Relaxed surfaces of ZrScSn (P4/nmm)

Miller indices refer to the conventional cell with roughly a = 4.2 Å, c = 8.0 Å. A slab's termination, or an adsorbate's site, needn't be the most stable one. Unless it was free, the lattice is the bulk crystal's, which may come from another functional.

A (111) slab (10 Sc, 10 Sn and 10 Zr atoms), relaxed in r2SCAN:
30
Lattice="5.9228 0 0 2.9614 8.4162 0 0 0 27.3331" pbc="T T F"
Sn 5.923 0.572 7.377
Zr 2.961 1.016 8.047
Sc 4.438 6.503 8.045
Sc 7.408 6.503 8.045
Sn 2.961 3.86 8.541
Zr 5.923 3.165 8.712
Zr 5.923 0.021 10.442
Sn 5.923 7.776 10.358
Sc 4.428 5.264 10.849
Sc 7.418 5.264 10.849
Zr 2.961 2.201 11.262
Sn 5.923 2.747 11.571
Sn 2.961 6.795 13.029
Zr 5.923 7.357 13.277
Sc 1.499 4.248 13.667
Sc 4.424 4.248 13.667
Zr 5.923 1.139 14.056
Sn 2.961 1.701 14.304
Sn 5.923 5.749 15.762
Zr 2.961 6.295 16.071
Sc 1.495 3.232 16.485
Sc 4.428 3.232 16.485
Zr 2.961 0.059 16.891
Sn 5.923 0.72 16.975
Zr 5.923 5.331 18.621
Sn 2.961 4.636 18.792
Sc 1.485 1.993 19.288
Sc 4.438 1.993 19.288
Zr 2.961 7.48 19.286
Sn 5.923 7.924 19.957

A (001) slab (4 Sc, 4 Sn and 4 Zr atoms), relaxed in r2SCAN:
12
Lattice="4.188 0 0 0 4.188 0 0 0 28.388" pbc="T T F"
Zr 1.047 1.047 7.755
Sn 3.141 3.141 7.89
Sc 3.141 1.047 10.217
Sc 1.047 3.141 10.217
Sn 1.047 1.047 12.439
Zr 3.141 3.141 12.997
Zr 1.047 1.047 15.391
Sn 3.141 3.141 15.949
Sc 3.141 1.047 18.171
Sc 1.047 3.141 18.171
Sn 1.047 1.047 20.499
Zr 3.141 3.141 20.633

A (312) slab (18 Sc, 18 Sn and 18 Zr atoms), relaxed in r2SCAN:
54
Lattice="9.856 0 0 2.7377 11.1681 0 0 0 27.0525" pbc="T T F"
Zr 10.51 10.004 8.245
Sn 3.065 8.445 8.397
Sn 8.065 8.64 8.44
Sc 0.785 0.242 8.458
Sc 6.298 6.312 8.501
Zr 5.755 2.997 9.309
Sn 3.436 1.266 9.459
Sc 8.669 4.282 9.51
Sn 8.149 1.358 9.58
Sc 5.507 9.464 9.636
Zr 10.48 7.506 9.874
Zr 4.035 6.518 10.444
Sn 1.684 4.877 10.677
Zr 8.581 10.897 10.779
Sc 0.864 2.079 10.878
Zr 12.085 10.062 11.095
Sc 7.217 7.744 11.198
Sn 6.387 4.955 11.278
Zr 4.007 3.22 11.932
Sc 2.727 0.169 12.166
Sc 9.117 5.709 12.218
Zr 7.606 2.439 12.369
Sn 9.791 8.679 12.439
Sn 4.578 8.529 12.453
Zr 2.243 6.822 13.108
Sc 0.942 3.611 13.356
Sn 9.893 0.796 13.496
Sn 5.302 1.036 13.556
Sc 7.135 9.39 13.697
Zr 5.834 6.178 13.945
Sn 8.142 4.321 14.613
Sn 3.499 4.471 14.6
Zr 10.326 10.561 14.683
Sc 8.815 7.291 14.835
Sc 2.612 1.663 14.887
Zr 4.07 9.78 15.12
Sn 11.545 8.045 15.774
Sc 10.716 5.257 15.854
Zr 5.847 2.939 15.958
Sc 7.212 10.922 16.175
Zr 9.351 2.103 16.274
Sn 6.393 8.123 16.376
Zr 4.042 6.483 16.609
Zr 7.453 5.494 17.178
Sc 2.569 3.537 17.417
Sn 7.046 0.475 17.472
Sc 9.264 8.719 17.543
Sn 1.903 0.567 17.593
Zr 12.177 10.004 17.744
Sc 4.554 1.59 18.595
Sn 9.867 4.361 18.613
Sc 1.779 6.688 18.552
Sn 5.012 4.556 18.656
Zr 7.423 2.996 18.808

A (116) slab (18 Sc, 18 Sn and 18 Zr atoms), relaxed in r2SCAN:
54
Lattice="5.9228 0 0 0 19.4365 0 0 0 28.4393" pbc="T T F"
Zr 0 17.574 7.852
Sn 2.961 17.824 7.935
Zr 2.961 14.894 8.937
Sn 0 14.939 9.063
Sc 1.456 0.616 9.441
Sc 4.466 0.616 9.441
Zr 0 12.156 10.149
Sn 2.961 12.217 10.256
Sc 1.484 17.219 10.591
Sc 4.439 17.219 10.591
Sn 2.961 2.843 10.735
Zr 2.961 9.428 11.337
Zr 0 2.736 11.492
Sn 0 9.484 11.456
Sc 1.483 14.506 11.781
Sc 4.44 14.506 11.781
Sn 0 19.377 12.024
Zr 2.961 0.269 12.526
Zr 0 6.692 12.514
Sn 2.961 6.792 12.695
Sc 1.473 11.792 13.012
Sc 4.45 11.792 13.012
Sn 2.961 16.763 13.203
Zr 2.961 3.862 13.487
Zr 0 16.953 13.757
Sn 0 4.142 14.023
Sc 1.485 9.093 14.22
Sc 4.438 9.093 14.22
Sn 0 14.045 14.416
Zr 0 1.234 14.683
Zr 2.961 14.324 14.952
Sn 2.961 1.424 15.236
Sc 1.473 6.395 15.427
Sc 4.45 6.395 15.427
Sn 2.961 11.395 15.745
Zr 0 11.494 15.925
Zr 2.961 17.917 15.913
Sn 0 18.246 16.415
Sc 1.483 3.681 16.659
Sc 4.44 3.681 16.659
Zr 0 15.451 16.947
Sn 0 8.703 16.984
Zr 2.961 8.758 17.102
Sn 2.961 15.344 17.704
Sc 1.484 0.967 17.848
Sc 4.439 0.967 17.848
Sn 2.961 5.969 18.184
Zr 0 6.031 18.291
Sc 1.456 17.571 18.998
Sc 4.466 17.571 18.998
Sn 0 3.248 19.376
Zr 2.961 3.292 19.502
Sn 2.961 0.363 20.504
Zr 0 0.613 20.588

A (116) slab (28 Sc, 28 Sn and 28 Zr atoms), relaxed in r2SCAN:
84
Lattice="5.9228 0 0 0 19.4365 0 0 0 34.4408" pbc="T T F"
Zr 0 17.587 7.864
Sn 2.961 17.837 7.941
Zr 2.961 14.916 8.937
Sn 0 14.953 9.067
Sc 1.456 0.614 9.459
Sc 4.467 0.614 9.459
Zr 0 12.173 10.126
Sn 2.961 12.233 10.237
Sc 1.488 17.223 10.609
Sc 4.435 17.223 10.609
Sn 2.961 2.836 10.744
Zr 2.961 9.449 11.307
Sn 0 9.494 11.448
Zr 0 2.724 11.511
Sc 1.482 14.507 11.792
Sc 4.441 14.507 11.792
Sn 0 19.368 12.046
Zr 2.961 0.258 12.547
Zr 0 6.679 12.479
Sn 2.961 6.804 12.699
Sc 1.48 11.792 12.973
Sc 4.443 11.792 12.973
Sn 2.961 16.747 13.23
Zr 2.961 3.859 13.485
Zr 0 16.945 13.773
Sn 0 4.138 14.03
Sc 1.482 9.081 14.162
Sc 4.441 9.081 14.162
Sn 0 14.026 14.416
Zr 0 1.206 14.714
Zr 2.961 14.265 14.944
Sn 2.961 1.428 15.249
Sc 1.476 6.388 15.378
Sc 4.446 6.388 15.378
Sn 2.961 11.332 15.599
Zr 2.961 17.929 15.931
Zr 0 11.565 16.131
Sn 0 18.159 16.459
Sc 1.485 3.681 16.62
Sc 4.437 3.681 16.62
Sn 0 8.629 16.788
Zr 0 15.212 17.12
Zr 2.961 8.875 17.321
Sn 2.961 15.458 17.652
Sc 1.476 0.97 17.821
Sc 4.447 0.97 17.821
Sn 2.961 5.928 17.981
Zr 2.961 12.522 18.31
Zr 0 6.158 18.51
Sn 0 12.755 18.842
Sc 1.485 17.699 19.063
Sc 4.438 17.699 19.063
Sn 0 3.222 19.192
Zr 0 9.822 19.497
Zr 2.961 3.444 19.727
Sn 2.961 10.061 20.025
Sc 1.48 15.006 20.279
Sc 4.443 15.006 20.279
Sn 2.961 0.512 20.411
Zr 2.961 7.142 20.668
Zr 0 0.792 20.956
Sn 0 7.34 21.211
Sc 1.482 12.295 21.468
Sc 4.441 12.295 21.468
Sn 0 17.283 21.742
Zr 0 4.392 21.894
Zr 2.961 17.408 21.962
Sn 2.961 4.719 22.395
Sc 1.48 9.58 22.649
Sc 4.443 9.58 22.649
Zr 2.961 1.927 22.93
Sn 2.961 14.593 22.993
Zr 0 14.639 23.134
Sn 0 1.815 23.697
Sc 1.474 6.864 23.832
Sc 4.449 6.864 23.832
Sn 0 11.854 24.204
Zr 2.961 11.914 24.315
Sc 1.506 4.037 24.981
Sc 4.417 4.037 24.981
Sn 2.961 9.134 25.374
Zr 0 9.171 25.504
Sn 0 6.25 26.5
Zr 2.961 6.5 26.577

A (212) slab (14 Sc, 14 Sn and 14 Zr atoms), relaxed in r2SCAN:
42
Lattice="8.922 0 0 -1.9659 9.1561 0 0 0 27.0114" pbc="T T F"
Sn 0.441 2.739 7.883
Sc 7.668 0.262 8.056
Zr 1.984 0.368 8.191
Sn 4.757 0.575 8.59
Sc 6.587 2.923 8.795
Zr -0.045 5.165 9.491
Zr 2.935 2.958 9.565
Sc 5.508 5.511 9.564
Sn -1.549 7.718 9.737
Sn 2.596 5.851 10.324
Sc 4.501 8.143 10.547
Zr 0.093 1.448 10.775
Zr 1.081 8.428 11.038
Sc 5.461 1.622 11.354
Sn 7.316 3.924 11.532
Sc 4.452 4.324 12.167
Sn 2.598 1.99 12.287
Zr 6.943 6.757 12.55
Zr 1.056 4.578 12.699
Sc 3.47 6.998 13.023
Sn 7.428 0.146 13.132
Sn 0.586 7.322 13.879
Sc 4.544 0.47 13.988
Zr 6.958 2.89 14.313
Zr 1.071 0.71 14.461
Sn 5.417 5.478 14.724
Sc 3.563 3.144 14.844
Sn 0.699 3.543 15.479
Sc 2.554 5.846 15.658
Zr 4.968 8.196 15.973
Zr -1 6.02 16.236
Sc 1.547 8.48 16.464
Sn 5.419 1.617 16.687
Sn -1.324 8.906 17.274
Sc 2.507 1.957 17.447
Zr 5.079 4.51 17.446
Zr 8.06 2.302 17.52
Sc 1.428 4.545 18.217
Sn 3.257 6.893 18.421
Zr 6.031 7.1 18.82
Sc 0.346 7.205 18.955
Sn 7.573 4.729 19.129

A (211) slab (12 Sc, 12 Sn and 12 Zr atoms), relaxed in r2SCAN with the first 14 atoms held:
36
Lattice="8.922 0 0 3.9318 8.4994 0 0 0 25.5696" pbc="T T F"
Zr 6.981 5.541 10.781
Zr 1.941 0.65 11.144
Sc 7.448 0.166 11.418
Sn 8.48 7.943 11.827
Sn 2.407 3.53 11.92
Sc 8.431 2.807 12.329
Zr 5.015 2.323 12.603
Zr 3.907 5.931 12.966
Sc 9.413 5.448 13.24
Sn 6.515 4.725 13.65
Sn 0.441 0.312 13.742
Sc 10.396 8.088 14.151
Zr 6.981 7.605 14.425
Zr 1.941 2.713 14.789
Sc 11.561 6.147 7.738
Zr 6.101 7.287 8.034
Sn 8.616 5.98 8.056
Sn 2.502 1.641 8.164
Sc 8.554 0.601 8.52
Zr 4.932 0.284 9.142
Sc 9.541 3.495 9.382
Zr 3.977 3.822 9.578
Sn 6.636 2.639 9.833
Sn 4.329 6.724 10.174
Sc 10.388 6.042 10.495
Sc 7.456 2.212 15.074
Sn 4.593 1.531 15.396
Sn 11.208 5.616 15.737
Zr 4.945 4.432 15.992
Sc 8.303 4.76 16.188
Zr 3.99 7.97 16.427
Sc 9.29 7.653 17.05
Sn 6.42 6.613 17.405
Zr 2.821 0.967 17.535
Sn 9.228 2.275 17.514
Sc 6.283 2.107 17.832

A (223) slab (16 Sc, 16 Sn and 16 Zr atoms), relaxed in r2SCAN:
48
Lattice="5.9228 0 0 2.9614 18.0881 0 0 0 24.4766" pbc="T T F"
Sn 2.961 17.868 7.379
Sc 4.454 15.291 7.693
Sc 7.391 15.291 7.693
Sn 2.961 12.609 7.799
Zr 5.923 12.259 7.908
Zr 2.961 0.143 8.128
Sn 2.961 8.132 8.645
Sc 1.486 5.585 8.942
Sc 4.437 5.585 8.942
Sn 2.961 2.896 9.012
Zr 5.923 2.132 9.114
Zr 5.923 8.465 9.352
Zr 2.961 10.603 10.208
Sn 5.923 16.256 10.193
Sc 4.441 13.686 10.273
Sc 7.404 13.686 10.273
Zr 2.961 16.925 10.329
Sn 5.923 11.099 10.592
Zr 2.961 0.863 11.422
Sn 5.923 6.506 11.424
Sc 1.489 3.924 11.51
Sc 4.434 3.924 11.51
Zr 2.961 7.106 11.626
Sn 5.923 1.319 11.905
Sn 2.961 14.904 12.572
Zr 5.923 9.117 12.85
Sc 4.451 12.299 12.967
Sc 7.395 12.299 12.967
Sn 2.961 9.717 13.053
Zr 5.923 15.36 13.055
Sn 2.961 5.124 13.885
Zr 2.961 17.387 14.148
Sc 1.48 2.537 14.203
Sc 4.443 2.537 14.203
Zr 5.923 5.62 14.268
Sn 5.923 18.056 14.283
Zr 2.961 7.758 15.125
Zr 2.961 14.092 15.363
Sc 4.447 10.638 15.535
Sc 7.399 10.638 15.535
Sn 5.923 13.327 15.465
Sn 5.923 8.091 15.831
Zr 5.923 16.08 16.348
Zr 2.961 3.964 16.568
Sn 5.923 3.614 16.677
Sc 1.493 0.932 16.783
Sc 4.43 0.932 16.783
Sn 2.961 16.443 17.098

A (115) slab (16 Sc, 16 Sn and 16 Zr atoms), relaxed in r2SCAN:
48
Lattice="5.9228 0 0 2.9614 16.7723 0 0 0 28.2102" pbc="T T F"
Zr 2.961 15.404 7.841
Sn 5.923 15.659 7.907
Zr 5.923 12.805 9.112
Sn 2.961 12.861 9.235
Sc 1.457 1.218 9.252
Sc 4.466 1.218 9.252
Sn 2.961 3.532 10.387
Zr 2.961 10.158 10.509
Sn 5.923 10.225 10.625
Sc 4.444 15.246 10.598
Sc 7.401 15.246 10.598
Zr 5.923 3.484 11.152
Sn 5.923 0.731 11.878
Zr 5.923 7.489 11.871
Sc 4.446 12.62 11.975
Sc 7.4 12.62 11.975
Sn 2.961 7.617 12.061
Zr 2.961 1.092 12.357
Zr 2.961 4.749 13.057
Sn 5.923 14.974 13.234
Sc 4.437 10.003 13.397
Sc 7.409 10.003 13.397
Sn 5.923 5.069 13.575
Zr 2.961 15.202 13.773
Zr 5.923 2.213 14.437
Sn 2.961 12.346 14.635
Sc 1.475 7.413 14.814
Sc 4.447 7.413 14.814
Sn 2.961 2.441 14.976
Zr 5.923 12.666 15.153
Zr 5.923 16.324 15.854
Sn 5.923 9.799 16.149
Sc 1.485 4.795 16.235
Sc 4.438 4.795 16.235
Zr 2.961 9.927 16.339
Sn 2.961 16.684 16.333
Zr 2.961 13.931 17.058
Sc 1.483 2.169 17.612
Sc 4.44 2.169 17.612
Sn 2.961 7.19 17.585
Zr 5.923 7.257 17.701
Sn 5.923 13.883 17.824
Sn 5.923 4.554 18.975
Sc 4.419 16.197 18.958
Sc 7.427 16.197 18.958
Zr 2.961 4.61 19.098
Sn 2.961 1.757 20.303
Zr 5.923 2.012 20.369

A (105) slab (14 Sc, 14 Sn and 14 Zr atoms), relaxed in r2SCAN:
42
Lattice="4.188 0 0 0 22.3731 0 0 0 27.1725" pbc="T T F"
Sn 1.047 1.245 7.449
Zr 3.141 21.497 7.793
Sn 1.047 19.52 8.675
Sc 1.047 4.013 8.763
Zr 3.141 17.4 9.276
Sc 3.141 1.882 9.46
Sn 1.047 15.451 10.197
Sc 1.047 22.295 10.183
Sn 3.141 4.677 10.668
Sc 3.141 20.331 10.784
Zr 3.141 13.412 10.919
Zr 1.047 6.683 11.104
Sc 1.047 18.285 11.484
Sn 1.047 11.446 11.781
Zr 1.047 2.91 12.09
Sn 3.141 0.711 12.238
Zr 3.141 9.314 12.345
Sc 3.141 16.326 12.359
Sc 1.047 14.372 13.213
Sn 3.141 19.085 13.447
Zr 3.141 5.499 13.609
Zr 1.047 21.276 13.563
Sn 1.047 7.69 13.726
Sc 3.141 12.403 13.96
Sc 1.047 10.449 14.813
Zr 1.047 17.461 14.827
Sn 1.047 3.691 14.935
Zr 3.141 1.492 15.082
Sn 3.141 15.329 15.392
Sc 3.141 8.49 15.689
Zr 3.141 20.092 16.068
Zr 1.047 13.363 16.254
Sc 1.047 6.445 16.388
Sn 1.047 22.098 16.504
Sc 3.141 4.48 16.99
Sn 3.141 11.324 16.976
Sc 1.047 2.52 17.712
Zr 1.047 9.375 17.897
Sc 3.141 0.389 18.41
Sn 3.141 7.256 18.498
Zr 1.047 5.278 19.38
Sn 3.141 3.157 19.724

A (100) slab (8 Sc, 8 Sn and 8 Zr atoms), relaxed in r2SCAN:
24
Lattice="4.188 0 0 0 7.878 0 0 0 29.6582" pbc="T T F"
Sc 1.047 0.083 7.285
Sn 3.141 5.832 7.371
Zr 3.141 3.016 7.883
Sc 3.141 7.857 9.504
Sn 1.047 2.123 9.642
Zr 1.047 5.143 9.551
Zr 3.141 2.759 11.688
Sn 3.141 5.708 11.679
Sc 1.047 7.856 11.708
Sn 1.047 2.176 13.776
Zr 1.047 5.13 13.784
Sc 3.141 7.876 13.789
Sc 1.047 0.002 15.869
Zr 3.141 2.748 15.874
Sn 3.141 5.702 15.883
Sc 3.141 0.022 17.95
Sn 1.047 2.17 17.979
Zr 1.047 5.119 17.97
Sn 3.141 5.755 20.016
Zr 3.141 2.735 20.107
Sc 1.047 0.021 20.154
Zr 1.047 4.862 21.775
Sn 1.047 2.046 22.287
Sc 3.141 7.795 22.373

A (211) slab (12 Sc, 12 Sn and 12 Zr atoms), relaxed in r2SCAN:
36
Lattice="8.922 0 0 3.9318 8.4994 0 0 0 25.8403" pbc="T T F"
Sn 4.36 6.969 7.338
Sc 10.565 5.873 7.817
Zr 6.737 5.906 8.58
Sc 7.557 0.205 8.767
Zr 1.975 0.551 8.917
Sn 8.637 8.065 8.976
Sn 2.49 3.492 9.234
Sc 8.484 2.928 9.574
Zr 4.997 2.312 10.168
Zr 3.946 6.003 10.325
Sc 9.417 5.482 10.536
Sn 6.499 4.685 11.142
Sn 0.341 0.355 11.259
Sc 10.348 8.107 11.517
Zr 6.975 7.622 11.701
Zr 1.963 2.71 12.127
Sc 7.385 2.234 12.475
Sn 11.351 5.61 12.885
Sn 4.527 1.49 12.955
Sc 8.493 4.866 13.366
Zr 4.993 4.39 13.713
Zr 3.913 7.978 14.139
Sc 9.462 7.493 14.323
Sn 6.615 6.746 14.582
Sn 9.379 2.416 14.699
Sc 6.461 1.618 15.304
Zr 3.01 1.097 15.515
Zr 10.881 4.788 15.672
Sc 7.394 4.172 16.266
Sn 4.466 3.608 16.606
Zr 4.981 6.55 16.923
Sn 11.173 7.535 16.865
Sc 8.321 6.895 17.074
Zr 9.141 1.194 17.26
Sc 5.313 1.227 18.023
Sn 2.596 0.131 18.502
